Relaxed structures from a DFT study of the intrinsic stacking fault on (111) in a random fcc Al0.833Ag0.167 alloy

They can include metastable forms and reference structures, such as a clean host or a free molecule. Learned potentials proposed many of the starting structures, and made any amorphous part.

The alloy (Ag12Al60), relaxed in r2SCAN:
72
Lattice="8.5279 -4.9236 0 0 9.8471 0 -1.4213 0.8206 13.946" pbc="T T T"
Ag 2.782 6.615 1.121
Al 5.73 -3.254 1.18
Al 1.4 -0.803 1.176
Al 4.284 -0.821 1.168
Al 7.157 -0.812 1.207
Al 2.848 1.579 1.181
Al 5.688 1.615 1.182
Al 0.023 1.662 1.189
Ag 4.311 4.039 1.201
Al 1.448 4.109 1.17
Al 7.106 4.111 1.19
Al -0.05 6.593 1.193
Al 7.13 -2.452 3.511
Ag 4.314 -2.436 3.462
Al 2.843 0.021 3.512
Al 5.703 0.012 3.501
Al 1.423 2.447 3.515
Al 4.282 2.431 3.523
Al 7.131 2.46 3.534
Al 0.011 4.944 3.506
Ag 2.821 4.886 3.538
Al 5.684 4.914 3.524
Al 1.45 7.385 3.505
Al -0.014 9.844 3.503
Ag 2.81 -1.59 5.849
Al 1.432 0.842 5.825
Al 7.111 0.822 5.814
Al 0.013 3.275 5.825
Al 2.859 3.295 5.837
Al 5.676 3.303 5.82
Al 1.404 5.742 5.834
Al 7.112 5.738 5.814
Al 4.243 5.803 5.812
Al -0.001 8.205 5.808
Ag 5.746 -1.631 5.877
Al 4.281 0.853 5.85
Al 1.419 -0.817 8.144
Al 4.252 -0.838 8.128
Al 0.016 1.665 8.146
Al 2.846 1.652 8.14
Al 5.685 1.657 8.131
Al 1.421 4.106 8.146
Al 4.262 4.129 8.109
Ag 7.136 4.147 8.113
Al 7.084 -0.819 8.165
Ag -0.013 6.531 8.166
Al 2.839 6.536 8.151
Al 5.677 6.552 8.161
Ag 2.808 -0.042 10.427
Al 5.65 -0.005 10.43
Ag 4.256 2.47 10.441
Al 7.1 2.476 10.443
Al 4.273 7.368 10.447
Al 7.093 -2.451 10.457
Al -0.012 0.013 10.473
Al 1.402 2.468 10.455
Al -0.018 4.913 10.484
Al 2.858 4.913 10.459
Al 5.689 4.923 10.477
Al 1.437 7.371 10.464
Ag 7.039 0.791 12.744
Ag 1.441 5.697 12.746
Al -0.032 8.199 12.742
Al 5.662 -1.675 12.784
Al 1.395 0.834 12.79
Al 4.231 0.803 12.811
Al -0.01 3.246 12.785
Al 2.861 3.255 12.786
Al 5.692 3.288 12.791
Al 4.282 5.744 12.797
Al 7.093 5.733 12.79
Al 2.834 8.209 12.794

The alloy (Ag12Al60), relaxed in r2SCAN:
72
Lattice="8.5279 -4.9236 0 0 9.8471 0 0 -1.6412 13.9526" pbc="T T T"
Al 1.412 0.821 1.143
Al 4.277 0.806 1.118
Ag 5.762 3.212 1.099
Al 7.122 -4.097 1.153
Al 8.514 -1.671 1.171
Al 2.845 -1.606 1.153
Al 5.684 -1.604 1.153
Al 7.137 0.783 1.162
Al 2.84 3.258 1.161
Al 1.425 5.734 1.166
Ag 4.245 5.787 1.201
Al 0.061 8.189 1.15
Al 4.254 -2.445 3.51
Al 7.146 -2.438 3.503
Al 0.048 0.016 3.485
Al 2.842 -0.019 3.497
Al 5.702 -0.049 3.512
Ag 4.249 2.401 3.493
Al 7.113 2.436 3.524
Al 1.435 2.488 3.504
Al 0.009 4.936 3.507
Al 2.821 4.937 3.505
Ag 5.763 4.926 3.476
Al 1.377 7.402 3.518
Al 2.844 -1.621 5.837
Al 1.436 0.814 5.831
Al 4.272 0.822 5.839
Al 7.09 0.837 5.833
Al 0.004 3.3 5.829
Al 2.819 3.277 5.836
Al 5.66 3.321 5.799
Al 8.527 3.281 5.833
Al 1.402 5.753 5.818
Ag 4.232 5.781 5.824
Ag 7.168 -4.079 5.86
Al 5.699 -1.604 5.858
Al 5.673 -3.297 8.133
Al 7.105 -0.798 8.144
Al 2.837 1.639 8.144
Al 5.666 1.667 8.12
Al 4.257 4.078 8.141
Al 2.838 6.562 8.143
Al 8.509 -3.27 8.17
Al 1.434 -0.806 8.151
Al 4.267 -0.817 8.15
Ag 1.413 4.084 8.197
Al 7.089 4.096 8.154
Ag 0.008 6.617 8.154
Ag 4.23 -2.506 10.437
Al 7.081 -2.462 10.441
Al 8.524 0.01 10.448
Al 8.514 -4.913 10.464
Al 2.818 0 10.46
Ag 5.66 0.025 10.453
Al 1.419 2.457 10.477
Al 4.275 2.467 10.465
Al 7.086 2.466 10.493
Al 2.864 4.917 10.462
Al 5.694 4.917 10.452
Al 1.403 7.376 10.486
Al 7.101 -4.111 12.783
Al 2.828 -1.66 12.788
Al 5.676 -1.662 12.772
Ag 8.493 -1.652 12.75
Al 1.421 0.801 12.786
Al 4.255 0.798 12.775
Al 7.109 0.817 12.77
Ag 2.866 3.269 12.765
Al 5.687 3.308 12.81
Al 1.391 5.723 12.762
Al 4.271 5.751 12.797
Al 0.001 8.189 12.778

The alloy (Ag12Al60), relaxed in r2SCAN:
72
Lattice="8.5279 -4.9236 0 0 9.8471 0 1.4213 0.8206 13.9506" pbc="T T T"
Al 4.273 0.803 1.132
Ag 5.732 3.229 1.121
Al 1.407 5.742 1.134
Al 7.101 5.745 1.144
Al 8.52 -1.655 1.158
Al 5.671 -1.644 1.161
Al 1.426 0.835 1.157
Al 7.103 0.798 1.156
Al 2.86 3.287 1.155
Al 8.548 3.288 1.162
Ag 4.24 5.777 1.157
Al 2.827 8.216 1.157
Al 1.379 4.082 3.439
Al 8.537 -3.311 3.45
Al 4.27 -0.775 3.471
Al 7.111 -0.8 3.475
Al 2.838 1.615 3.473
Al 5.701 1.644 3.505
Al 8.561 1.627 3.466
Ag 4.222 4.051 3.516
Al 7.123 4.086 3.492
Al 2.84 6.546 3.484
Ag 5.732 6.591 3.503
Al 1.434 9.003 3.478
Ag 8.599 -1.62 5.847
Al 1.422 0.823 5.795
Al 4.272 0.835 5.845
Al 7.125 0.855 5.842
Al 2.862 3.268 5.836
Al 5.703 3.265 5.844
Al 8.508 3.294 5.805
Al 4.282 5.741 5.813
Al 1.444 5.767 5.807
Al 7.112 5.751 5.824
Al 2.829 8.224 5.786
Ag 5.687 -1.603 5.87
Al 4.265 -0.813 8.145
Al 7.11 -0.83 8.136
Al 8.527 1.655 8.142
Al 4.26 4.103 8.134
Al 7.104 4.111 8.133
Al 8.523 -3.278 8.159
Al 5.683 1.646 8.156
Al 2.854 1.657 8.158
Al 1.412 4.119 8.173
Al 5.693 6.532 8.155
Ag 2.835 6.567 8.171
Ag 1.426 9.084 8.159
Al 7.122 -2.47 10.455
Ag 5.657 -0.058 10.468
Al 2.824 -0.001 10.494
Al 8.518 0.002 10.452
Al 1.414 2.477 10.473
Al 4.245 2.459 10.455
Ag 7.08 2.471 10.492
Al 2.839 4.921 10.468
Al 5.696 4.917 10.461
Al 8.509 4.932 10.496
Al 1.415 7.397 10.461
Al 4.282 7.379 10.457
Ag 4.268 5.739 12.722
Al 5.686 -1.648 12.798
Al 8.524 -1.648 12.79
Al 1.414 0.817 12.781
Al 4.249 0.807 12.804
Al 7.093 0.787 12.786
Al 2.853 3.277 12.792
Al 5.681 3.272 12.781
Al 8.522 3.299 12.78
Ag 1.376 5.755 12.776
Al 7.095 5.771 12.793
Al 2.812 8.2 12.775

The alloy (Ag12Al60), relaxed in r2SCAN:
72
Lattice="8.5279 -4.9236 0 0 9.8471 0 -1.4213 0.8206 13.9589" pbc="T T T"
Al 4.273 0.795 1.137
Ag 5.744 3.215 1.122
Al 1.419 5.74 1.142
Ag 4.249 5.765 1.113
Al 2.84 -1.636 1.154
Al 5.677 -1.649 1.151
Al 1.429 0.838 1.161
Al 7.113 0.798 1.161
Al 0.009 3.27 1.164
Al 2.873 3.282 1.169
Al 7.105 5.739 1.154
Al 0.022 8.21 1.164
Al 2.873 6.538 3.446
Ag 5.738 -3.249 3.458
Al 4.266 -0.8 3.467
Al 7.119 -0.801 3.465
Al 0.01 1.635 3.468
Al 2.84 1.629 3.497
Al 5.691 1.621 3.487
Al 1.42 4.1 3.454
Ag 4.259 4.063 3.51
Al 7.131 4.083 3.483
Al 0.038 6.551 3.48
Al 1.435 9.012 3.458
Ag 4.222 -2.432 5.793
Ag 7.155 -2.429 5.845
Al 0.054 -0.013 5.766
Al 2.849 0.023 5.814
Al 5.688 0.042 5.812
Al 1.424 2.475 5.807
Al 4.273 2.476 5.823
Al 7.124 2.484 5.799
Al -0.005 4.945 5.805
Al 2.809 4.906 5.805
Al 5.698 4.951 5.781
Al 1.44 7.381 5.778
Al 1.415 -0.811 8.123
Al 4.254 -0.807 8.138
Al 2.842 1.649 8.119
Al 5.683 1.626 8.13
Al 4.233 4.118 8.102
Ag 7.107 4.163 8.132
Al 7.096 -0.821 8.177
Al 0.016 1.669 8.171
Al 1.413 4.113 8.168
Ag 0.008 6.557 8.191
Al 2.839 6.554 8.162
Al 5.652 6.582 8.15
Al 7.091 2.469 10.446
Al 4.277 -2.468 10.468
Al 7.109 -2.464 10.468
Ag 2.804 -0.04 10.497
Al 5.671 -0.011 10.46
Al 1.401 2.452 10.475
Ag 4.237 2.477 10.479
Al -0.011 4.915 10.487
Al 2.847 4.927 10.477
Al 5.656 4.925 10.473
Al 1.431 7.389 10.479
Al -0.029 9.834 10.491
Ag 1.413 5.736 12.742
Al 5.694 -1.654 12.795
Al 1.404 0.803 12.819
Al 4.253 0.791 12.803
Ag 7.053 0.829 12.798
Al 0.012 3.272 12.797
Al 2.832 3.27 12.792
Al 5.669 3.291 12.784
Al 7.095 5.737 12.782
Al 4.258 5.763 12.799
Al -0.044 8.2 12.779
Al 2.85 8.199 12.807

The alloy (Ag12Al60), relaxed in r2SCAN:
72
Lattice="8.5279 -4.9236 0 0 9.8471 0 0 -1.6412 13.9611" pbc="T T T"
Al 7.098 -4.099 1.138
Al 4.272 0.794 1.136
Ag 4.236 5.771 1.148
Al 2.835 -1.627 1.155
Al 5.673 -1.648 1.158
Al 7.11 0.796 1.162
Al 1.425 0.85 1.159
Ag 5.738 3.212 1.153
Al 0.005 3.285 1.165
Al 2.874 3.294 1.167
Al 1.412 5.756 1.153
Al 0.016 8.219 1.164
Ag 5.734 -3.242 3.449
Al 8.527 -3.282 3.46
Al 1.415 -0.827 3.475
Al 4.263 -0.792 3.479
Al 7.108 -0.804 3.469
Al 2.828 1.636 3.491
Al 5.69 1.617 3.495
Al 1.417 4.111 3.461
Ag 4.249 4.059 3.518
Al 7.109 4.096 3.486
Al 0.031 6.553 3.479
Al 2.874 6.551 3.469
Ag 4.215 -2.421 5.816
Ag 7.153 -2.44 5.83
Al 0.01 -0.011 5.785
Al 2.844 0.039 5.789
Al 5.697 0.035 5.822
Al 8.524 0.001 5.777
Al 1.417 2.458 5.808
Al 4.283 2.479 5.814
Al 7.108 2.473 5.776
Al 2.827 4.906 5.792
Al 5.694 4.963 5.775
Al 1.428 7.376 5.779
Al 7.118 -4.12 8.128
Al 2.838 -1.625 8.135
Al 5.666 -1.638 8.143
Al 1.445 0.83 8.126
Al 4.255 0.84 8.118
Al 7.091 0.83 8.126
Al 2.851 3.268 8.132
Al 5.692 3.293 8.097
Ag 1.409 5.694 8.112
Al 4.293 5.705 8.098
Ag 0.017 8.214 8.092
Al 8.517 -1.652 8.155
Al 7.12 -2.491 10.429
Al 8.523 -4.932 10.489
Ag 4.253 -2.505 10.46
Al 2.827 -0.007 10.471
Ag 5.696 0.029 10.506
Al 1.408 2.443 10.454
Al 4.26 2.461 10.451
Al 7.092 2.47 10.485
Al 0.009 4.937 10.471
Al 2.852 4.913 10.459
Al 5.704 4.892 10.471
Al 1.404 7.383 10.496
Al 7.101 -4.113 12.809
Al 5.668 -1.674 12.784
Al 2.824 -1.644 12.811
Ag 8.476 -1.621 12.802
Al 1.432 0.83 12.805
Al 4.258 0.807 12.791
Al 7.103 0.846 12.809
Ag 2.835 3.274 12.768
Al 5.661 3.291 12.808
Al 8.514 3.299 12.79
Al 4.261 5.74 12.798
Al 1.393 5.761 12.786

The alloy (Ag12Al60), relaxed in r2SCAN:
72
Lattice="8.5279 -4.9236 0 0 9.8471 0 1.4213 0.8206 13.9616" pbc="T T T"
Al 7.102 5.744 1.143
Ag 4.245 5.761 1.123
Al 5.683 -1.652 1.174
Al 8.545 -1.644 1.168
Al 1.415 0.828 1.16
Al 4.256 0.781 1.15
Al 7.113 0.8 1.168
Ag 5.715 3.216 1.157
Al 2.869 3.282 1.179
Al 8.525 3.285 1.17
Al 1.416 5.745 1.152
Al 2.835 8.206 1.152
Al 8.531 -3.289 3.467
Al 4.261 -0.809 3.475
Al 7.111 -0.813 3.465
Al 2.832 1.622 3.486
Al 5.691 1.612 3.501
Al 8.558 1.625 3.488
Al 1.424 4.111 3.475
Al 7.101 4.085 3.492
Al 2.879 6.543 3.466
Ag 5.74 6.579 3.467
Al 1.408 9.01 3.469
Ag 4.241 4.049 3.554
Ag 7.173 -2.453 5.841
Al 2.853 0.023 5.802
Al 5.701 0.031 5.821
Al 8.522 -0.007 5.779
Al 1.432 2.445 5.806
Al 4.284 2.47 5.822
Al 7.104 2.478 5.789
Al 2.83 4.915 5.811
Al 8.542 4.905 5.784
Al 5.683 4.976 5.791
Al 1.43 7.373 5.775
Ag 4.23 7.437 5.807
Al 8.514 -1.658 8.143
Al 5.693 -1.646 8.117
Al 1.448 0.828 8.13
Al 4.28 0.841 8.132
Al 7.109 0.838 8.104
Al 2.849 3.278 8.112
Al 5.691 3.318 8.087
Ag 8.568 3.296 8.084
Ag 1.396 5.681 8.108
Al 4.27 5.726 8.116
Al 7.122 5.725 8.138
Al 2.855 8.214 8.123
Ag 4.235 -0.851 10.425
Al 7.089 -0.816 10.433
Ag 5.682 1.681 10.431
Al 4.27 4.122 10.433
Al 2.826 6.547 10.422
Al 5.709 6.56 10.415
Al 8.529 -3.261 10.459
Al 8.514 1.644 10.455
Al 2.827 1.672 10.465
Al 1.411 4.081 10.465
Al 7.111 4.121 10.481
Al 1.391 9.049 10.458
Ag 4.248 5.749 12.747
Al 5.702 -1.634 12.784
Al 8.532 -1.636 12.801
Al 1.412 0.836 12.797
Al 4.247 0.795 12.809
Al 7.09 0.794 12.815
Al 5.655 3.248 12.801
Al 2.846 3.284 12.811
Al 8.501 3.315 12.769
Ag 1.365 5.776 12.799
Al 7.099 5.757 12.777
Al 2.801 8.242 12.797

The alloy (Ag12Al60), relaxed in r2SCAN:
72
Lattice="8.5278 -4.9235 0 0 9.8471 0 -1.4213 0.8206 13.9752" pbc="T T T"
Al -0.013 1.594 1.149
Al 4.239 -0.825 1.171
Ag 7.07 -0.823 1.154
Al 2.839 1.62 1.154
Al 5.66 1.642 1.189
Ag 1.457 4.075 1.198
Al 4.276 4.093 1.171
Al 7.095 4.058 1.186
Al -0.01 6.547 1.193
Al 5.672 6.541 1.15
Al 2.863 6.571 1.196
Al 1.413 9.003 1.178
Ag 7.078 -2.495 3.522
Al 2.878 -0.011 3.492
Al 5.691 -0.018 3.5
Al 1.436 2.425 3.52
Al 4.265 2.442 3.495
Al 7.104 2.445 3.501
Al -0.009 4.907 3.5
Al 2.825 4.911 3.509
Al 5.655 4.911 3.492
Al 1.411 7.37 3.496
Al 4.236 7.359 3.512
Ag 0.03 9.824 3.52
Al 2.853 -1.647 5.813
Al 5.684 -1.636 5.815
Al 1.443 0.805 5.826
Al 4.255 0.801 5.821
Al 7.105 0.797 5.819
Al 0.009 3.299 5.8
Al 2.835 3.279 5.817
Ag 5.652 3.266 5.834
Al 1.425 5.723 5.816
Al 4.255 5.741 5.81
Al 7.109 5.722 5.812
Ag 0.021 8.15 5.884
Ag 5.65 -3.259 8.085
Al 1.432 -0.819 8.149
Al 7.111 -0.808 8.147
Al 2.838 1.639 8.137
Ag 0.036 1.686 8.051
Al 2.854 6.566 8.146
Al 4.248 -0.793 8.155
Al 5.692 1.635 8.164
Al 1.439 4.124 8.15
Al 4.271 4.103 8.161
Al 7.11 4.106 8.159
Al 0.009 6.54 8.168
Al 4.253 2.492 10.436
Al 7.112 2.487 10.446
Al 5.686 4.976 10.447
Al 4.253 -2.444 10.474
Ag 7.098 -2.402 10.494
Ag 0.027 0.005 10.458
Al 2.874 0.023 10.463
Al 5.693 0.038 10.488
Al 1.417 2.472 10.458
Al 2.834 4.936 10.462
Al 0.007 4.962 10.483
Al 1.434 7.402 10.452
Ag 5.644 3.319 12.746
Al 7.11 -4.068 12.822
Al 2.862 -1.641 12.795
Al 5.682 -1.62 12.801
Al 1.426 0.833 12.807
Al 4.242 0.822 12.774
Al 7.107 0.854 12.791
Al 0.006 3.325 12.798
Al 2.826 3.28 12.787
Al 1.451 5.746 12.776
Al 4.261 5.764 12.796
Ag 0.033 8.194 12.83

The alloy (Ag12Al60), relaxed in r2SCAN:
72
Lattice="8.5278 -4.9235 0 0 9.8471 0 0 -1.6412 13.9948" pbc="T T T"
Al 7.1 -4.085 1.121
Al 2.863 -1.604 1.145
Al 5.672 -1.631 1.139
Ag 8.511 -1.577 1.071
Al 1.424 0.845 1.099
Al 4.259 0.816 1.148
Ag 2.877 3.304 1.111
Al 4.294 5.756 1.142
Al 7.081 0.843 1.162
Al 5.69 3.307 1.151
Al 1.437 5.767 1.17
Al 0.002 8.253 1.154
Ag 8.512 -4.924 3.525
Al 4.29 -2.453 3.479
Al 7.107 -2.478 3.485
Al 8.516 -0.06 3.501
Al 2.864 -0.002 3.504
Al 5.684 -0.001 3.487
Al 1.427 2.436 3.477
Al 4.262 2.462 3.505
Al 7.068 2.453 3.468
Al 2.841 4.899 3.511
Al 5.647 4.934 3.507
Ag 1.427 7.334 3.492
Al 7.097 -4.112 5.832
Al 2.855 -1.656 5.806
Al 5.673 -1.67 5.821
Al 1.437 0.824 5.826
Al 4.272 0.809 5.826
Al 0.003 3.224 5.814
Al 2.852 3.244 5.817
Al 5.677 3.274 5.811
Al 8.524 3.262 5.799
Al 4.268 5.741 5.827
Ag 7.091 0.782 5.865
Ag 1.438 5.683 5.883
Ag 1.453 -0.801 8.088
Al 4.259 -0.824 8.138
Al 4.265 4.098 8.143
Ag 7.058 4.112 8.137
Al 5.659 -3.262 8.154
Al 7.119 -0.849 8.164
Al 0.002 1.632 8.166
Al 2.868 1.647 8.156
Al 5.692 1.64 8.166
Al 1.425 4.054 8.158
Al 0.006 6.558 8.179
Al 2.848 6.557 8.151
Al 5.672 0.004 10.435
Al 0.003 4.938 10.449
Ag 8.515 -4.885 10.525
Al 4.306 -2.46 10.485
Al 7.12 -2.445 10.494
Al 2.828 -0.012 10.467
Al 1.413 2.48 10.496
Al 4.234 2.455 10.479
Al 7.101 2.485 10.461
Al 2.846 4.925 10.455
Al 5.668 4.918 10.485
Ag 1.467 7.358 10.459
Al 7.105 -4.098 12.797
Al 2.853 -1.636 12.797
Al 5.674 -1.632 12.806
Al 8.513 -1.588 12.794
Al 1.419 0.847 12.792
Al 4.234 0.812 12.773
Ag 7.048 0.844 12.763
Al 2.852 3.305 12.784
Al 5.682 3.296 12.796
Ag 1.439 5.729 12.849
Al 4.297 5.74 12.811
Al 0.014 8.223 12.8

The alloy (Ag12Al60), relaxed in r2SCAN:
72
Lattice="8.5278 -4.9235 0 0 9.8471 0 1.4213 0.8206 13.9737" pbc="T T T"
Al 5.664 -1.618 1.135
Ag 8.501 -1.567 1.095
Al 4.248 0.838 1.147
Al 1.415 0.853 1.15
Al 7.085 0.854 1.149
Ag 2.869 3.326 1.127
Al 5.694 3.309 1.146
Al 8.522 3.292 1.146
Al 4.299 5.766 1.143
Al 7.112 5.773 1.128
Al 1.429 5.766 1.157
Al 2.851 8.234 1.158
Al 8.523 1.666 3.45
Ag 8.491 -3.242 3.485
Al 4.306 -0.82 3.467
Al 7.112 -0.785 3.488
Al 5.691 1.646 3.459
Al 2.883 1.664 3.489
Al 4.265 4.113 3.494
Al 7.086 4.107 3.455
Al 1.417 4.169 3.49
Al 2.845 6.578 3.462
Al 5.666 6.558 3.459
Ag 1.45 9.05 3.457
Al 8.523 -1.659 5.821
Al 5.675 -1.645 5.826
Al 1.425 0.802 5.788
Al 4.318 0.826 5.796
Al 7.116 0.792 5.82
Ag 8.505 3.237 5.84
Al 2.853 3.267 5.79
Al 5.704 3.276 5.816
Al 1.418 5.677 5.827
Al 4.262 5.715 5.823
Al 7.045 5.752 5.821
Ag 2.877 8.156 5.867
Ag 8.485 -3.313 8.132
Ag 2.873 1.636 8.082
Al 5.695 1.629 8.142
Al 4.281 4.094 8.146
Al 4.274 -0.833 8.156
Al 7.089 -0.82 8.156
Al 8.539 1.599 8.174
Al 1.426 4.074 8.171
Al 7.105 4.083 8.168
Al 2.841 6.504 8.173
Al 5.67 6.553 8.168
Al 1.423 8.995 8.16
Al 7.099 2.463 10.44
Al 7.088 -2.468 10.482
Ag 2.886 -0.027 10.484
Al 5.723 0.004 10.477
Al 8.544 -0.003 10.492
Al 4.254 2.445 10.464
Ag 1.406 2.475 10.546
Al 2.833 4.916 10.495
Al 5.652 4.915 10.476
Al 8.52 4.934 10.462
Al 1.425 7.388 10.455
Al 4.256 7.381 10.458
Al 5.714 -1.65 12.802
Al 8.533 -1.645 12.802
Al 1.435 0.805 12.811
Al 4.261 0.811 12.812
Al 7.08 0.817 12.794
Al 2.837 3.295 12.802
Al 5.647 3.267 12.777
Ag 8.46 3.285 12.759
Al 7.115 5.748 12.791
Al 1.41 5.783 12.782
Al 4.272 5.751 12.78
Ag 2.87 8.172 12.847

The alloy (Ag12Al60), relaxed in r2SCAN:
72
Lattice="8.5278 -4.9235 0 0 9.8471 0 -1.4213 0.8206 13.9777" pbc="T T T"
Al 7.105 -4.086 1.123
Al 2.845 -1.63 1.149
Al 1.407 0.844 1.126
Al 4.249 0.82 1.143
Ag -0.03 3.334 1.081
Ag 2.889 3.289 1.138
Al 4.294 5.751 1.15
Al 5.66 -1.63 1.152
Al 7.101 0.833 1.165
Al 5.706 3.299 1.155
Al 1.436 5.73 1.167
Al 0.001 8.205 1.159
Ag 1.449 -0.796 3.436
Al 7.087 4.132 3.447
Al 4.3 -0.797 3.467
Al 7.118 -0.804 3.475
Al 2.867 1.641 3.483
Al 5.7 1.647 3.453
Ag -0.043 1.657 3.46
Al 1.414 4.114 3.466
Al 4.251 4.113 3.477
Al 0.01 6.576 3.458
Al 2.839 6.574 3.451
Al 5.65 6.562 3.476
Al 4.294 -2.466 5.785
Al 7.108 -2.434 5.803
Al 0.016 0 5.805
Al 2.867 -0.005 5.81
Al 5.681 -0.005 5.797
Al 1.425 2.511 5.772
Al 4.24 2.455 5.803
Ag 7.074 2.487 5.774
Al -0.006 4.939 5.789
Al 2.844 4.911 5.782
Al 5.675 4.915 5.801
Ag 1.469 7.368 5.803
Ag 0.038 1.64 8.08
Al 2.868 1.646 8.131
Al 4.263 4.091 8.149
Ag 5.615 6.549 8.144
Al 1.423 9.009 8.143
Al 4.24 -0.8 8.153
Al 7.106 -0.842 8.172
Al 5.692 1.611 8.177
Al 1.453 4.111 8.152
Al 7.105 4.065 8.172
Al -0.016 6.505 8.158
Al 2.824 6.56 8.168
Ag 7.091 -2.456 10.528
Al 2.881 -0.004 10.479
Al 5.694 -0.005 10.491
Al 1.412 2.444 10.464
Al 4.255 2.464 10.457
Al 7.106 2.453 10.472
Al -0.001 4.92 10.503
Al 2.817 4.907 10.486
Al 5.664 4.924 10.474
Al 1.42 7.369 10.462
Al 4.237 7.379 10.498
Ag 0.046 9.806 10.485
Al 2.864 -1.651 12.806
Al 5.682 -1.655 12.806
Al 1.423 0.809 12.816
Al 4.241 0.818 12.797
Al 7.094 0.845 12.785
Al 0.002 3.286 12.797
Al 2.817 3.266 12.781
Ag 5.635 3.283 12.809
Al 1.43 5.746 12.788
Al 7.121 5.722 12.817
Al 4.271 5.752 12.797
Ag 0.026 8.164 12.875

The alloy (Ag12Al60), relaxed in r2SCAN:
72
Lattice="8.5278 -4.9235 0 0 9.8471 0 0 -1.6412 13.9832" pbc="T T T"
Al 7.107 -4.091 1.124
Al 5.655 -1.633 1.144
Ag 8.496 -1.607 1.101
Al 1.402 0.836 1.128
Al 4.247 0.818 1.141
Al 4.291 5.754 1.148
Al 2.836 -1.642 1.153
Al 7.103 0.817 1.162
Ag 2.906 3.288 1.17
Al 5.72 3.297 1.164
Al 1.432 5.71 1.168
Al 0.003 8.188 1.169
Ag 1.455 -0.805 3.427
Al 5.662 -3.296 3.475
Ag 8.49 -3.284 3.466
Al 4.306 -0.814 3.468
Al 7.128 -0.814 3.474
Al 2.848 1.632 3.49
Al 5.693 1.635 3.453
Al 1.404 4.106 3.475
Al 4.244 4.112 3.486
Al 7.089 4.121 3.458
Al 0.009 6.575 3.452
Al 2.83 6.575 3.464
Al 4.285 -2.462 5.782
Al 7.112 -2.443 5.784
Al 0.015 0.019 5.801
Al 2.857 0.008 5.794
Al 5.681 -0.001 5.798
Al 8.522 0.017 5.789
Al 1.418 2.502 5.777
Al 4.237 2.467 5.785
Ag 7.063 2.487 5.766
Al 2.836 4.93 5.789
Al 5.674 4.928 5.794
Ag 1.436 7.395 5.807
Ag 7.08 -4.066 8.109
Al 2.899 -1.651 8.115
Al 5.687 -1.621 8.122
Al 4.259 0.831 8.13
Al 7.097 0.842 8.142
Ag 1.457 0.871 8.119
Al 0.005 3.347 8.111
Al 2.836 3.316 8.121
Al 5.636 3.271 8.138
Al 4.275 5.745 8.117
Al 1.425 5.767 8.134
Al 8.518 3.297 8.155
Ag 8.505 -4.947 10.509
Al 4.282 -2.453 10.49
Al 7.105 -2.471 10.487
Al 2.863 -0.003 10.489
Al 5.691 -0.007 10.455
Al 1.428 2.444 10.496
Al 7.068 2.442 10.457
Al 4.262 2.463 10.49
Al 0.004 4.86 10.466
Al 2.839 4.888 10.461
Al 5.64 4.927 10.484
Ag 1.451 7.337 10.469
Al 7.103 -4.119 12.793
Al 2.836 -1.667 12.819
Al 5.657 -1.657 12.805
Al 8.522 -1.654 12.792
Al 1.426 0.82 12.799
Al 4.253 0.797 12.797
Ag 7.085 0.785 12.828
Al 2.862 3.26 12.801
Al 5.7 3.272 12.802
Al 4.289 5.725 12.814
Al 0.008 8.171 12.802
Ag 1.455 5.676 12.866

The alloy (Ag12Al60), relaxed in r2SCAN:
72
Lattice="8.5278 -4.9235 0 0 9.8471 0 1.4213 0.8206 13.9722" pbc="T T T"
Ag 8.52 -1.642 1.148
Al 4.257 0.814 1.142
Al 7.093 5.735 1.133
Al 5.657 -1.641 1.153
Al 1.412 0.817 1.162
Al 7.104 0.793 1.167
Ag 2.9 3.286 1.174
Al 5.707 3.277 1.16
Al 8.521 3.26 1.158
Al 1.419 5.699 1.171
Al 4.274 5.742 1.166
Al 2.842 8.21 1.165
Ag 8.482 -3.3 3.519
Al 4.304 -0.807 3.469
Al 7.123 -0.828 3.482
Al 2.864 1.631 3.498
Al 5.701 1.632 3.46
Al 8.534 1.641 3.465
Al 1.41 4.093 3.491
Al 4.248 4.112 3.499
Al 7.083 4.111 3.453
Al 2.823 6.565 3.472
Al 5.649 6.553 3.481
Ag 1.457 9.032 3.472
Al 7.107 -2.445 5.795
Al 2.854 -0.006 5.802
Al 5.671 -0.016 5.8
Al 8.527 -0.002 5.793
Al 1.42 2.493 5.778
Al 4.246 2.467 5.798
Ag 7.058 2.452 5.778
Al 2.846 4.914 5.796
Al 5.684 4.923 5.792
Al 8.533 4.917 5.785
Ag 1.439 7.354 5.835
Al 4.276 7.38 5.792
Al 5.67 -1.616 8.122
Al 8.529 -1.604 8.118
Al 4.259 0.828 8.117
Al 7.101 0.825 8.125
Ag 1.458 0.888 8.079
Al 2.86 3.318 8.123
Al 5.675 3.285 8.131
Al 8.529 3.292 8.123
Al 1.428 5.728 8.129
Al 4.281 5.749 8.11
Ag 7.089 5.778 8.089
Al 2.86 8.212 8.123
Al 5.651 1.644 10.427
Al 8.515 1.66 10.406
Al 7.077 4.11 10.429
Al 2.871 6.564 10.411
Ag 1.461 9.005 10.428
Ag 8.513 -3.215 10.506
Al 4.305 -0.835 10.464
Al 7.11 -0.777 10.468
Al 2.837 1.656 10.454
Al 4.248 4.098 10.463
Al 1.422 4.167 10.472
Al 5.697 6.566 10.45
Al 8.533 -1.657 12.815
Al 5.696 -1.65 12.821
Al 1.432 0.788 12.809
Al 4.275 0.824 12.804
Al 7.094 0.805 12.791
Al 2.852 3.247 12.793
Al 5.669 3.265 12.774
Ag 8.472 3.255 12.782
Al 1.407 5.718 12.766
Al 4.282 5.736 12.777
Al 7.084 5.757 12.809
Ag 2.878 8.159 12.858
